Relaxed structures: Fm-3m CoSi2(111) on P63/mmc Ru(0001)

7 cells of CoSi2(111) on 13 of Ru(0001), with [12-3] along [7-5-20]; the film is strained by −2.0% and −2.0% in the plane and +1.7% along its normal. The learned potential PET-MAD placed the film on the substrate, for up to three pairs of terminations. DFT then relaxed up to 6 Å on each side of the interface, with the rest of the substrate held and the rest of the film rigid, and the same atoms of each slab alone.

The strained slab of Fm-3m CoSi2(111) alone (28 Co and 56 Si atoms), relaxed in r2SCAN+rVV10:
84
Lattice="-2.6992 9.3502 0 -6.7479 -7.0126 0 0 0 24" pbc="T T F"
Si -6.728 -5.431 6.63
Si -5.185 -2.092 6.63
Si -7.306 0.913 6.63
Si -3.643 1.247 6.63
Si -5.764 4.253 6.63
Si -2.101 4.587 6.63
Si -4.222 7.592 6.63
Co -6.919 -3.321 7.331
Co -3.256 -2.987 7.331
Co -5.376 0.019 7.331
Co -1.713 0.353 7.331
Co -7.497 3.024 7.331
Co -3.834 3.358 7.331
Co -2.292 6.697 7.331
Si -4.989 -4.217 8.143
Si -7.109 -1.212 8.143
Si -3.446 -0.878 8.143
Si -9.23 1.794 8.143
Si -5.567 2.128 8.143
Si -1.904 2.462 8.143
Si -4.025 5.467 8.143
Si -6.929 -3.328 9.635
Si -3.265 -2.994 9.635
Si -5.386 0.012 9.635
Si -1.723 0.346 9.635
Si -7.507 3.017 9.635
Si -3.844 3.351 9.635
Si -2.301 6.69 9.635
Co -4.995 -4.224 10.444
Co -7.116 -1.219 10.444
Co -3.453 -0.885 10.444
Co -9.237 1.787 10.444
Co -5.574 2.121 10.444
Co -1.91 2.455 10.444
Co -4.031 5.46 10.444
Si -6.731 -5.451 11.24
Si -5.189 -2.111 11.24
Si -7.309 0.894 11.24
Si -3.646 1.228 11.24
Si -5.767 4.234 11.24
Si -2.104 4.567 11.24
Si -4.225 7.573 11.24
Si -5.004 -4.231 12.741
Si -7.125 -1.225 12.741
Si -3.462 -0.891 12.741
Si -9.246 1.78 12.741
Si -5.583 2.114 12.741
Si -1.919 2.448 12.741
Si -4.04 5.453 12.741
Co -6.742 -5.455 13.555
Co -5.199 -2.116 13.555
Co -7.32 0.889 13.555
Co -3.657 1.223 13.555
Co -5.778 4.229 13.555
Co -2.115 4.563 13.555
Co -4.235 7.568 13.555
Si -6.932 -3.34 14.367
Si -3.269 -3.006 14.367
Si -5.389 0 14.367
Si -1.726 0.334 14.367
Si -7.51 3.005 14.367
Si -3.847 3.339 14.367
Si -2.305 6.678 14.367
Si -6.739 -5.455 15.85
Si -5.197 -2.115 15.85
Si -7.317 0.89 15.85
Si -3.654 1.224 15.85
Si -5.775 4.229 15.85
Si -2.112 4.563 15.85
Si -4.233 7.569 15.85
Co -6.932 -3.341 16.679
Co -3.269 -3.007 16.679
Co -5.389 -0.002 16.679
Co -1.726 0.332 16.679
Co -7.51 3.004 16.679
Co -3.847 3.338 16.679
Co -2.305 6.677 16.679
Si -5.005 -4.229 17.329
Si -7.126 -1.224 17.329
Si -3.463 -0.89 17.329
Si -9.246 1.782 17.329
Si -5.583 2.116 17.329
Si -1.92 2.45 17.329
Si -4.041 5.455 17.329
